Relaxed structures from a DFT study of these cases:
- the reaction Hf(Me2amd)2* + F* + H(Me2amd)(g) → Hf(Me2amd)3* + HF(g) (Me2amd = N,N'-dimethylacetamidinate) at a top Hf atom (originally bonded to 5 F and 1 O) on amorphous HfO2 with 6.7 F per nm²
- the reaction Hf(Me2amd)3* + F* → Hf vacancy + HfF(Me2amd)3(g) (Me2amd = N,N'-dimethylacetamidinate) at a top Hf atom (originally bonded to 5 F and 1 O) on amorphous HfO2 with 6.7 F per nm²
- the reaction Hf* + 4 F* → Hf vacancy + HfF4(g) at a top Hf atom (originally bonded to 5 F and 1 O) on amorphous HfO2 with 6.7 F per nm²
- the reaction Hf* + 4 F* + 3 H(Me2amd)(g) → Hf vacancy + HfF(Me2amd)3(g) + 3 HF(g) (Me2amd = N,N'-dimethylacetamidinate) at a top Hf atom (originally bonded to 5 F and 1 O) on amorphous HfO2 with 6.7 F per nm²
- a top Hf atom (originally bonded to 5 F and 1 O) carrying 2 Me2amd (the surface has 2 F fewer; Me2amd = N,N'-dimethylacetamidinate) on amorphous HfO2 with 6.7 F per nm²
- a top Hf atom (originally bonded to 5 F and 1 O) carrying 3 Me2amd (the surface has 3 F fewer; Me2amd = N,N'-dimethylacetamidinate) on amorphous HfO2 with 6.7 F per nm²

They can include metastable forms and reference structures, such as a clean host or a free molecule. Learned potentials proposed many of the starting structures, and made any amorphous part.

A slab (C12F5H33Hf28N6O55), relaxed in r2SCAN+rVV10 with the first 49 atoms held:
139
Lattice="11.0452 0 0 -0.3012 10.8186 0 0 0 32.5" pbc="T T F"
H 3.936 6.808 6
O 4.147 7.473 6.655
H 0.503 1.544 7.021
H 2.618 3.776 7.005
O 1.034 0.885 7.479
O 1.971 3.436 7.627
H 6.892 8.544 7.691
O 1.544 9.102 7.869
O 9.528 8.735 8.066
Hf 3.057 7.979 8.209
H 4.377 10.627 8.22
O 2.018 6.307 8.3
O 4.565 9.685 8.312
O 6.901 8.257 8.61
Hf -0.088 9.996 8.559
O 10.165 4.413 8.75
Hf 2.333 1.742 8.914
O 4.261 1.958 8.916
Hf 1.026 4.792 8.981
H 6.879 6.044 8.958
O 9.872 0.572 9.287
O 6.962 5.309 9.578
O 7.571 2.533 9.751
Hf 8.725 8.243 9.782
O 1.72 0.124 9.932
Hf 5.617 9.168 10.042
O 1.548 3.061 10.13
Hf 8.717 4.309 10.109
O 3.958 7.954 10.117
Hf 5.618 2.347 10.356
O 9.403 6.454 10.389
O 10.53 9.066 10.431
O 5.564 0.263 10.567
Hf 8.797 1.012 10.78
O 7.66 9.826 10.836
O 0.983 5.385 10.872
O 5.046 4.194 10.951
O 6.887 7.56 10.973
O 9.74 2.813 11.216
Hf 6.206 5.764 11.69
O 1.466 8.172 11.661
Hf 0.733 10.249 11.7
Hf -0.152 6.857 11.828
Hf 0.517 3.438 11.92
O 7.726 4.499 11.956
O 4.279 2.079 12.061
O 6.846 1.814 12.203
Hf 3.387 7.977 12.179
O 5.192 9.052 12.168
O 9.948 0.191 12.264
O 0.998 1.49 12.343
O 4.176 6.132 12.354
Hf 5.164 0.307 12.643
O 10.266 5.047 12.564
O 2.788 10.191 12.567
Hf 7.377 8.689 12.746
Hf 4.061 3.95 12.814
O 9.405 8.108 12.795
O 2.082 4.062 13.183
O 6.755 6.886 13.463
O 6.711 10.47 13.483
Hf 7.411 3.175 13.593
O 5.791 4.337 13.615
O 0.415 9.936 13.707
O 0.427 6.838 13.92
Hf 10.75 1.083 13.984
O -0.073 3.156 14.127
O 8.818 1.773 14.327
O 2.96 8.104 14.268
Hf 10.253 5.141 14.542
O 4.494 0.05 14.567
Hf 10.139 8.641 14.737
Hf 2.227 10.044 14.71
O 3.849 2.776 14.763
O 8.277 4.746 14.828
O 7.887 8.73 14.87
O 6.469 1.889 15.039
O 1.511 1.264 15.079
Hf 1.871 3.319 15.082
Hf 7.844 0.184 15.153
O 3.189 5.25 15.417
Hf 7.517 6.669 15.354
O 9.557 10.536 15.373
Hf 1.841 6.817 15.496
O 9.532 6.839 15.55
O 0.728 4.93 15.807
O 0.92 8.707 15.812
Hf 4.744 1.483 15.956
F 5.801 5.721 16.154
H 4.907 8.345 16.232
H 7.389 3.834 16.522
F 2.91 10.731 16.571
F 6.549 0.043 16.735
F 2.751 3.33 17.037
Hf 4.14 4.992 17.144
N 3.475 7.216 17.243
F 7.462 7.325 17.205
C 4.539 8.227 17.254
N 5.622 3.269 17.495
C 7.048 3.643 17.532
H 4.156 9.198 17.557
N 1.354 6.782 17.7
H 7.653 2.822 17.928
H 5.382 7.943 17.881
H 7.232 4.538 18.133
H 10.559 5.927 18.097
C 2.44 7.35 18.127
N 4.416 1.527 18.213
H 10.573 7.685 18.167
C 0.105 6.787 18.414
C 5.269 2.443 18.536
H 2.944 0.198 18.768
H 1.372 3.945 18.885
N 3.249 4.766 19.135
H 7.064 6.709 19.074
C 3.831 0.653 19.199
N 5.212 5.774 19.154
C 2.552 8.079 19.425
H 1.952 8.991 19.393
H 0.236 6.746 19.499
H 4.225 10.672 19.48
C 2.05 4.199 19.697
H 3.585 8.333 19.652
C 6.337 6.395 19.817
C 5.878 2.557 19.9
C 4.217 5.313 19.877
H 6.467 3.463 20.006
H 3.549 1.192 20.109
H 6.514 1.689 20.096
H 2.148 7.455 20.225
H 2.244 3.279 20.264
H 1.527 4.897 20.363
H 6.039 7.288 20.386
H 6.831 5.717 20.529
H 5.089 2.55 20.654
C 4.181 5.392 21.375
H 4.222 6.436 21.695
H 3.288 4.931 21.791
H 5.061 4.905 21.8

A slab (C12F5H33Hf28N6O55), relaxed in r2SCAN+rVV10 with the first 49 atoms held:
139
Lattice="11.0452 0 0 -0.3012 10.8186 0 0 0 32.5" pbc="T T F"
H 3.936 6.808 6
O 4.147 7.473 6.655
H 0.503 1.544 7.021
H 2.618 3.776 7.005
O 1.034 0.885 7.479
O 1.971 3.436 7.627
H 6.892 8.544 7.691
O 1.544 9.102 7.869
O 9.528 8.735 8.066
Hf 3.057 7.979 8.209
H 4.377 10.627 8.22
O 2.018 6.307 8.3
O 4.565 9.685 8.312
O 6.901 8.257 8.61
Hf -0.088 9.996 8.559
O 10.165 4.413 8.75
Hf 2.333 1.742 8.914
O 4.261 1.958 8.916
Hf 1.026 4.792 8.981
H 6.879 6.044 8.958
O 9.872 0.572 9.287
O 6.962 5.309 9.578
O 7.571 2.533 9.751
Hf 8.725 8.243 9.782
O 1.72 0.124 9.932
Hf 5.617 9.168 10.042
O 1.548 3.061 10.13
Hf 8.717 4.309 10.109
O 3.958 7.954 10.117
Hf 5.618 2.347 10.356
O 9.403 6.454 10.389
O 10.53 9.066 10.431
O 5.564 0.263 10.567
Hf 8.797 1.012 10.78
O 7.66 9.826 10.836
O 0.983 5.385 10.872
O 5.046 4.194 10.951
O 6.887 7.56 10.973
O 9.74 2.813 11.216
Hf 6.206 5.764 11.69
O 1.466 8.172 11.661
Hf 0.733 10.249 11.7
Hf -0.152 6.857 11.828
Hf 0.517 3.438 11.92
O 7.726 4.499 11.956
O 4.279 2.079 12.061
O 6.846 1.814 12.203
Hf 3.387 7.977 12.179
O 5.192 9.052 12.168
O 9.959 0.181 12.26
O 0.999 1.487 12.345
O 4.174 6.133 12.355
Hf 5.151 0.304 12.648
O 10.265 5.046 12.56
O 2.79 10.211 12.581
Hf 4.06 3.954 12.821
O 9.406 8.106 12.812
Hf 7.375 8.684 12.756
O 2.074 4.066 13.166
O 6.751 6.884 13.465
O 6.699 10.461 13.502
Hf 7.415 3.173 13.588
O 5.796 4.332 13.615
O 0.427 9.913 13.726
O 0.438 6.837 13.905
Hf 10.75 1.073 13.982
O -0.076 3.149 14.129
O 2.965 8.122 14.228
O 8.82 1.762 14.322
Hf 10.248 5.144 14.536
O 4.492 0.071 14.594
O 3.831 2.76 14.73
Hf 2.229 10.075 14.729
O 8.271 4.748 14.814
Hf 10.144 8.616 14.755
O 7.881 8.713 14.893
O 1.511 1.247 15.072
O 6.482 1.904 15.068
Hf 1.868 3.325 15.068
Hf 7.855 0.177 15.163
O 3.217 5.214 15.342
Hf 7.494 6.648 15.371
Hf 1.908 6.795 15.412
O 9.566 10.521 15.373
O 9.526 6.825 15.546
O 0.733 4.947 15.779
H 4.906 8.639 15.825
O 0.948 8.631 15.861
Hf 4.752 1.543 15.959
F 5.72 5.811 16.164
H 7.301 4.002 16.465
F 2.887 10.805 16.606
F 6.62 0.047 16.77
N 3.65 7.428 16.94
C 4.676 8.444 16.875
F 2.7 3.346 17.019
Hf 4.004 5.107 17.203
F 7.531 7.216 17.261
H 4.349 9.38 17.316
H 5.587 8.112 17.369
N 5.559 3.438 17.482
C 6.98 3.849 17.484
N 1.978 6.297 17.701
H 7.612 3.051 17.887
C 2.702 7.408 17.874
H 7.158 4.766 18.054
N 4.56 1.574 18.229
H 0.481 4.997 18.265
H -0.008 6.692 18.285
H 2.069 9.337 18.325
C 5.311 2.582 18.53
C 0.812 6.003 18.51
C 2.42 8.46 18.874
H 3.113 0.339 19.034
H 6.543 7.249 19.026
H 4.456 10.515 19.097
C 4.154 0.602 19.208
H 2.045 2.837 19.181
N 4.876 6.016 19.17
N 3.373 4.407 19.299
H 3.329 8.733 19.406
H 1.039 6.051 19.579
H 1.655 8.148 19.579
C 5.777 6.986 19.751
C 5.973 2.77 19.866
C 2.467 3.493 19.94
H 6.414 3.76 19.944
H 6.756 2.019 20.007
C 4.107 5.279 19.965
H 5.265 7.915 20.05
H 4.262 0.955 20.235
H 1.633 3.999 20.444
H 6.28 6.598 20.645
H 5.25 2.639 20.67
H 2.961 2.86 20.689
C 4.085 5.434 21.459
H 4.007 6.488 21.731
H 3.258 4.888 21.905
H 5.017 5.064 21.896

A slab (C12F5H33Hf28N6O55), relaxed in r2SCAN+rVV10 with the first 49 atoms held:
139
Lattice="11.0452 0 0 -0.3012 10.8186 0 0 0 32.5" pbc="T T F"
H 3.936 6.808 6
O 4.147 7.473 6.655
H 0.503 1.544 7.021
H 2.618 3.776 7.005
O 1.034 0.885 7.479
O 1.971 3.436 7.627
H 6.892 8.544 7.691
O 1.544 9.102 7.869
O 9.528 8.735 8.066
Hf 3.057 7.979 8.209
H 4.377 10.627 8.22
O 2.018 6.307 8.3
O 4.565 9.685 8.312
O 6.901 8.257 8.61
Hf -0.088 9.996 8.559
O 10.165 4.413 8.75
Hf 2.333 1.742 8.914
O 4.261 1.958 8.916
Hf 1.026 4.792 8.981
H 6.879 6.044 8.958
O 9.872 0.572 9.287
O 6.962 5.309 9.578
O 7.571 2.533 9.751
Hf 8.725 8.243 9.782
O 1.72 0.124 9.932
Hf 5.617 9.168 10.042
O 1.548 3.061 10.13
Hf 8.717 4.309 10.109
O 3.958 7.954 10.117
Hf 5.618 2.347 10.356
O 9.403 6.454 10.389
O 10.53 9.066 10.431
O 5.564 0.263 10.567
Hf 8.797 1.012 10.78
O 7.66 9.826 10.836
O 0.983 5.385 10.872
O 5.046 4.194 10.951
O 6.887 7.56 10.973
O 9.74 2.813 11.216
Hf 6.206 5.764 11.69
O 1.466 8.172 11.661
Hf 0.733 10.249 11.7
Hf -0.152 6.857 11.828
Hf 0.517 3.438 11.92
O 7.726 4.499 11.956
O 4.279 2.079 12.061
O 6.846 1.814 12.203
Hf 3.387 7.977 12.179
O 5.192 9.052 12.168
O 9.962 0.179 12.246
O 1.021 1.487 12.349
O 4.183 6.148 12.353
O 10.269 5.039 12.565
O 2.811 10.2 12.593
Hf 5.134 0.315 12.688
Hf 4.01 3.983 12.773
O 9.404 8.108 12.779
Hf 7.362 8.687 12.772
O 2.03 4.156 13.18
O 6.839 6.855 13.459
Hf 7.407 3.201 13.589
O 5.772 4.354 13.605
O 6.598 10.427 13.596
O 0.41 9.891 13.664
O 0.426 6.851 13.922
Hf 10.738 1.057 13.96
O -0.068 3.116 14.138
O 2.957 8.106 14.24
O 8.816 1.768 14.282
Hf 10.303 5.129 14.534
O 3.754 2.926 14.557
Hf 2.201 10.032 14.642
Hf 10.156 8.608 14.717
O 4.316 0.248 14.754
O 8.318 4.741 14.782
O 7.958 8.722 14.882
O 1.519 1.137 15.063
O 6.494 1.937 15.139
Hf 1.848 3.224 15.082
Hf 7.909 0.187 15.19
O 9.609 10.534 15.343
Hf 7.57 6.644 15.379
Hf 1.879 6.814 15.534
O 9.589 6.812 15.582
O 3.385 5.478 15.696
O 0.833 4.905 15.756
O 0.935 8.741 15.806
Hf 4.707 1.872 15.954
F 5.618 7.203 15.951
H 4.422 9.115 16.305
H 7.254 3.394 16.687
F 2.695 2.682 16.859
F 5.017 3.771 16.889
F 7.214 0.028 17.001
Hf 4.664 5.802 17.136
H 2.976 9.817 17.106
N 3.191 7.717 17.239
C 3.767 9.049 17.17
N 7.012 5.394 17.293
C 7.506 4.022 17.53
N 7.885 7.447 17.546
H 8.598 4.017 17.617
F 4.616 0.999 17.692
N 1.339 6.637 17.725
H 9.639 8.559 17.653
H 10.373 6.21 17.891
H 4.357 9.338 18.038
H 8.156 9.47 17.956
C 7.657 6.315 18.115
C 2.175 7.535 18.137
C 8.651 8.517 18.132
H 7.075 3.574 18.43
C 0.24 6.117 18.483
H 0.393 5.05 18.679
H 3.095 3.29 18.884
H 6.183 8.831 19.036
N 3.981 5.153 19.087
N 5.157 7.03 19.157
H 8.817 8.397 19.206
H 0.091 6.633 19.437
C 2.028 8.333 19.395
H 1.095 8.901 19.36
H 8.912 5.213 19.461
C 8.068 5.901 19.499
H 2.85 9.029 19.532
C 3.335 3.998 19.672
C 5.713 8.203 19.79
C 4.516 6.119 19.85
H 7.241 5.375 19.975
H 8.354 6.753 20.109
H 2.402 4.267 20.185
H 1.978 7.666 20.258
H 4.951 8.816 20.289
H 3.981 3.488 20.397
H 6.474 7.963 20.544
C 4.381 6.107 21.345
H 3.37 5.823 21.639
H 5.053 5.356 21.77
H 4.627 7.072 21.78

A slab (C12F5H33Hf28N6O55), relaxed in r2SCAN+rVV10 with the first 49 atoms held:
139
Lattice="11.0452 0 0 -0.3012 10.8186 0 0 0 32.5" pbc="T T F"
H 3.936 6.808 6
O 4.147 7.473 6.655
H 0.503 1.544 7.021
H 2.618 3.776 7.005
O 1.034 0.885 7.479
O 1.971 3.436 7.627
H 6.892 8.544 7.691
O 1.544 9.102 7.869
O 9.528 8.735 8.066
Hf 3.057 7.979 8.209
H 4.377 10.627 8.22
O 2.018 6.307 8.3
O 4.565 9.685 8.312
O 6.901 8.257 8.61
Hf -0.088 9.996 8.559
O 10.165 4.413 8.75
Hf 2.333 1.742 8.914
O 4.261 1.958 8.916
Hf 1.026 4.792 8.981
H 6.879 6.044 8.958
O 9.872 0.572 9.287
O 6.962 5.309 9.578
O 7.571 2.533 9.751
Hf 8.725 8.243 9.782
O 1.72 0.124 9.932
Hf 5.617 9.168 10.042
O 1.548 3.061 10.13
Hf 8.717 4.309 10.109
O 3.958 7.954 10.117
Hf 5.618 2.347 10.356
O 9.403 6.454 10.389
O 10.53 9.066 10.431
O 5.564 0.263 10.567
Hf 8.797 1.012 10.78
O 7.66 9.826 10.836
O 0.983 5.385 10.872
O 5.046 4.194 10.951
O 6.887 7.56 10.973
O 9.74 2.813 11.216
Hf 6.206 5.764 11.69
O 1.466 8.172 11.661
Hf 0.733 10.249 11.7
Hf -0.152 6.857 11.828
Hf 0.517 3.438 11.92
O 7.726 4.499 11.956
O 4.279 2.079 12.061
O 6.846 1.814 12.203
Hf 3.387 7.977 12.179
O 5.192 9.052 12.168
O 9.932 0.189 12.269
O 0.983 1.493 12.335
O 4.174 6.142 12.355
Hf 5.156 0.311 12.643
O 10.28 5.048 12.572
O 2.774 10.185 12.577
Hf 4.024 3.967 12.771
O 9.41 8.111 12.805
Hf 7.379 8.683 12.763
O 2.05 4.136 13.212
O 6.848 6.845 13.426
O 6.676 10.458 13.523
Hf 7.376 3.189 13.599
O 5.756 4.372 13.613
O 0.396 9.911 13.702
Hf 10.717 1.068 13.978
O 0.431 6.842 13.956
O -0.07 3.138 14.161
O 8.778 1.78 14.348
O 2.956 8.093 14.278
Hf 10.277 5.14 14.549
O 4.43 0.131 14.561
O 3.791 2.818 14.56
Hf 10.126 8.619 14.745
Hf 2.198 10.066 14.726
O 8.3 4.73 14.76
O 7.876 8.704 14.904
O 1.505 1.199 15.009
O 6.386 1.935 15.041
Hf 1.866 3.289 15.113
Hf 7.803 0.212 15.178
Hf 7.502 6.597 15.348
O 9.526 10.533 15.369
Hf 1.878 6.822 15.541
O 9.53 6.823 15.596
O 3.226 5.2 15.735
F 5.456 6.686 15.736
O 0.756 4.923 15.828
O 0.919 8.717 15.828
Hf 4.577 1.637 15.876
H 4.724 8.906 16.305
F 3.286 0.046 16.647
H 7.337 3.249 16.699
F 6.569 0.148 16.804
F 2.795 2.556 16.847
F 5.093 3.433 17.043
Hf 4.573 5.433 17.137
N 7.078 5.248 17.258
N 3.474 7.53 17.277
C 4.495 8.578 17.319
C 7.645 3.915 17.495
H 8.742 3.947 17.495
N 7.556 7.411 17.513
H 8.851 9.04 17.521
N 1.413 6.859 17.731
H 5.423 8.199 17.745
H 10.562 6.111 17.908
H 4.179 9.448 17.884
H 1.383 4.205 18.116
C 7.609 6.229 18.056
C 2.384 7.662 18.071
C 8.035 8.623 18.121
H 7.241 9.374 18.135
H 10.672 7.83 18.288
H 7.308 3.488 18.445
C 0.138 6.865 18.386
H 1.976 9.646 18.647
N 3.255 4.776 18.794
C 2.002 4.089 19.005
H 8.409 8.49 19.139
C 2.255 8.704 19.133
H 2.146 3.019 19.176
H 9.098 5.251 19.229
C 8.215 5.871 19.378
N 4.932 6.108 19.377
H 0.217 6.621 19.453
H 6.206 7.715 19.736
H 3.191 8.869 19.664
H 1.443 4.509 19.846
C 3.851 5.441 19.77
H 1.473 8.44 19.841
H 7.498 5.278 19.945
H 8.505 6.742 19.958
C 5.499 7.089 20.275
H 4.742 7.761 20.699
H 6.04 6.642 21.12
C 3.331 5.47 21.179
H 2.518 6.197 21.268
H 2.931 4.498 21.462
H 4.109 5.753 21.883

A slab (C12F5H33Hf28N6O55), relaxed in r2SCAN+rVV10 with the first 49 atoms held:
139
Lattice="11.0452 0 0 -0.3012 10.8186 0 0 0 32.5" pbc="T T F"
H 3.936 6.808 6
O 4.147 7.473 6.655
H 0.503 1.544 7.021
H 2.618 3.776 7.005
O 1.034 0.885 7.479
O 1.971 3.436 7.627
H 6.892 8.544 7.691
O 1.544 9.102 7.869
O 9.528 8.735 8.066
Hf 3.057 7.979 8.209
H 4.377 10.627 8.22
O 2.018 6.307 8.3
O 4.565 9.685 8.312
O 6.901 8.257 8.61
Hf -0.088 9.996 8.559
O 10.165 4.413 8.75
Hf 2.333 1.742 8.914
O 4.261 1.958 8.916
Hf 1.026 4.792 8.981
H 6.879 6.044 8.958
O 9.872 0.572 9.287
O 6.962 5.309 9.578
O 7.571 2.533 9.751
Hf 8.725 8.243 9.782
O 1.72 0.124 9.932
Hf 5.617 9.168 10.042
O 1.548 3.061 10.13
Hf 8.717 4.309 10.109
O 3.958 7.954 10.117
Hf 5.618 2.347 10.356
O 9.403 6.454 10.389
O 10.53 9.066 10.431
O 5.564 0.263 10.567
Hf 8.797 1.012 10.78
O 7.66 9.826 10.836
O 0.983 5.385 10.872
O 5.046 4.194 10.951
O 6.887 7.56 10.973
O 9.74 2.813 11.216
Hf 6.206 5.764 11.69
O 1.466 8.172 11.661
Hf 0.733 10.249 11.7
Hf -0.152 6.857 11.828
Hf 0.517 3.438 11.92
O 7.726 4.499 11.956
O 4.279 2.079 12.061
O 6.846 1.814 12.203
Hf 3.387 7.977 12.179
O 5.192 9.052 12.168
O 9.947 0.165 12.242
O 0.976 1.485 12.323
O 4.168 6.111 12.339
O 10.283 5.03 12.553
O 2.793 10.133 12.557
Hf 5.201 0.305 12.669
Hf 4.007 3.993 12.678
O 9.382 8.08 12.77
Hf 7.343 8.723 12.776
O 2.114 3.905 13.287
O 6.703 6.876 13.473
O 6.647 10.449 13.581
Hf 7.353 3.097 13.682
O 5.623 4.145 13.711
O 0.419 9.89 13.681
O 0.398 6.834 13.904
Hf 10.72 1.052 13.955
O 10.935 3.134 14.182
O 8.792 1.716 14.303
O 2.987 8.064 14.282
O 4.273 0.356 14.484
Hf 10.209 5.111 14.525
Hf 10.13 8.592 14.703
Hf 2.205 10.075 14.694
O 8.238 4.706 14.793
O 7.93 8.709 14.858
O 1.517 1.196 15.023
O 6.468 1.857 15.162
Hf 7.929 0.145 15.345
Hf 1.762 3.259 15.276
O 9.637 10.486 15.32
Hf 7.492 6.664 15.35
O 3.18 5.238 15.524
Hf 1.824 6.821 15.452
O 9.492 6.795 15.56
O 0.699 5.013 15.781
O 0.901 8.641 15.801
O 3.701 2.806 15.906
Hf 4.896 1.195 16.188
F 5.966 5.433 16.171
F 5.851 10.32 16.345
H 10.414 2.457 16.564
F 3.013 10.489 16.605
H 7.579 3.834 16.726
Hf 4.305 4.525 16.946
F 7.234 7.411 17.125
F 8.209 0.778 17.204
N 1.248 2.837 17.421
H -0.019 1.116 17.51
C 10.976 2.208 17.47
H -0.168 6.748 17.595
N 1.914 6.87 17.692
N 5.946 3.069 17.792
C 7.324 3.596 17.754
H 8.041 2.851 18.086
N 4.122 6.389 18.158
H 10.366 2.574 18.299
C 0.595 7.165 18.252
H 0.403 8.239 18.326
N 4.807 1.202 18.391
H 7.437 4.508 18.353
C 1.902 3.02 18.543
C 2.96 6.958 18.496
N 3.052 3.72 18.571
C 5.771 2.055 18.672
H 6.129 6.09 18.663
H 3.35 10.378 18.843
H 5.614 7.73 18.862
C 5.284 6.696 18.987
H 0.467 6.7 19.234
C 4.463 0.125 19.293
H 5.005 10.264 19.459
H 7.492 1.209 19.57
H 0.749 1.565 19.63
C 1.342 2.455 19.826
H 4.591 4.469 19.775
C 2.836 7.675 19.818
H 1.985 8.348 19.83
C 6.67 1.874 19.857
C 3.664 3.91 19.878
H 3.737 8.247 20.027
H 5.111 6.497 20.051
H 7.091 2.82 20.19
H 4.126 0.498 20.269
H 0.691 3.188 20.314
H 3.933 2.964 20.362
H 2.124 2.195 20.532
H 3.022 4.472 20.567
H 2.717 6.955 20.633
H 6.129 1.408 20.679

A slab (C12F5H33Hf28N6O55), relaxed in r2SCAN+rVV10 with the first 49 atoms held:
139
Lattice="11.0452 0 0 -0.3012 10.8186 0 0 0 32.5" pbc="T T F"
H 3.936 6.808 6
O 4.147 7.473 6.655
H 0.503 1.544 7.021
H 2.618 3.776 7.005
O 1.034 0.885 7.479
O 1.971 3.436 7.627
H 6.892 8.544 7.691
O 1.544 9.102 7.869
O 9.528 8.735 8.066
Hf 3.057 7.979 8.209
H 4.377 10.627 8.22
O 2.018 6.307 8.3
O 4.565 9.685 8.312
O 6.901 8.257 8.61
Hf -0.088 9.996 8.559
O 10.165 4.413 8.75
Hf 2.333 1.742 8.914
O 4.261 1.958 8.916
Hf 1.026 4.792 8.981
H 6.879 6.044 8.958
O 9.872 0.572 9.287
O 6.962 5.309 9.578
O 7.571 2.533 9.751
Hf 8.725 8.243 9.782
O 1.72 0.124 9.932
Hf 5.617 9.168 10.042
O 1.548 3.061 10.13
Hf 8.717 4.309 10.109
O 3.958 7.954 10.117
Hf 5.618 2.347 10.356
O 9.403 6.454 10.389
O 10.53 9.066 10.431
O 5.564 0.263 10.567
Hf 8.797 1.012 10.78
O 7.66 9.826 10.836
O 0.983 5.385 10.872
O 5.046 4.194 10.951
O 6.887 7.56 10.973
O 9.74 2.813 11.216
Hf 6.206 5.764 11.69
O 1.466 8.172 11.661
Hf 0.733 10.249 11.7
Hf -0.152 6.857 11.828
Hf 0.517 3.438 11.92
O 7.726 4.499 11.956
O 4.279 2.079 12.061
O 6.846 1.814 12.203
Hf 3.387 7.977 12.179
O 5.192 9.052 12.168
O 9.926 0.145 12.251
O 0.956 1.458 12.309
O 4.179 6.11 12.338
O 10.277 5.03 12.542
O 2.799 10.14 12.557
Hf 5.208 0.306 12.669
Hf 4.011 4.008 12.701
O 9.389 8.077 12.805
Hf 7.348 8.713 12.79
O 2.106 3.789 13.194
O 6.733 6.872 13.481
O 6.651 10.433 13.614
Hf 7.371 3.11 13.663
O 0.431 9.881 13.683
O 5.633 4.13 13.752
Hf 10.717 1.04 13.94
O 0.447 6.815 13.889
O 10.924 3.122 14.149
O 8.798 1.724 14.298
O 2.998 8.083 14.277
O 4.301 0.329 14.502
Hf 10.233 5.115 14.509
Hf 10.17 8.603 14.721
Hf 2.225 10.055 14.689
O 8.257 4.737 14.782
O 7.935 8.695 14.925
O 1.513 1.183 15.016
O 3.127 5.121 15.122
O 6.481 1.868 15.156
Hf 1.749 3.234 15.191
O 9.641 10.49 15.323
Hf 7.941 0.186 15.361
Hf 7.585 6.688 15.38
Hf 1.845 6.789 15.48
O 9.583 6.799 15.558
O 3.723 2.823 15.793
O 0.716 4.956 15.754
O 0.94 8.642 15.812
F 5.914 5.629 16.087
H 5.042 8.001 16.145
Hf 4.899 1.23 16.181
F 5.892 10.402 16.446
Hf 4.277 4.612 16.615
F 3.008 10.542 16.627
H 10.544 2.314 16.698
H 7.57 3.953 16.67
F 8.266 0.887 17.191
N 3.63 6.863 17.192
C 4.68 7.896 17.171
F 7.542 7.095 17.301
N 1.378 2.903 17.422
H 4.275 8.869 17.437
C 0.124 2.175 17.585
H 0.279 1.096 17.68
N 5.898 3.213 17.682
C 7.266 3.761 17.694
N 1.469 6.657 17.689
H 5.532 7.663 17.809
H 10.545 6.115 18.007
H 7.983 3.048 18.095
C 2.618 7.106 18.082
H 7.321 4.706 18.246
N 3.116 4.113 18.338
N 4.657 1.45 18.365
H 10.57 2.536 18.424
C 2.02 3.331 18.474
C 0.256 6.756 18.459
H -0.136 7.779 18.454
C 5.661 2.274 18.616
H 3.205 0.141 18.997
H 2.465 8.914 19.162
H 4.581 5.289 19.257
C 2.81 7.893 19.339
C 4.161 0.521 19.354
H 7.383 1.463 19.532
C 3.765 4.612 19.537
H 0.402 6.447 19.5
H 4.532 10.486 19.5
H 3.852 7.927 19.65
C 6.546 2.108 19.816
H 1.088 1.984 19.861
C 1.536 2.975 19.857
H 4.218 3.816 20.141
H 2.197 7.483 20.142
H 6.949 3.061 20.156
H 0.77 3.685 20.184
H 3.089 5.189 20.178
H 3.998 0.999 20.326
H 6.011 1.626 20.632
H 2.339 2.992 20.589
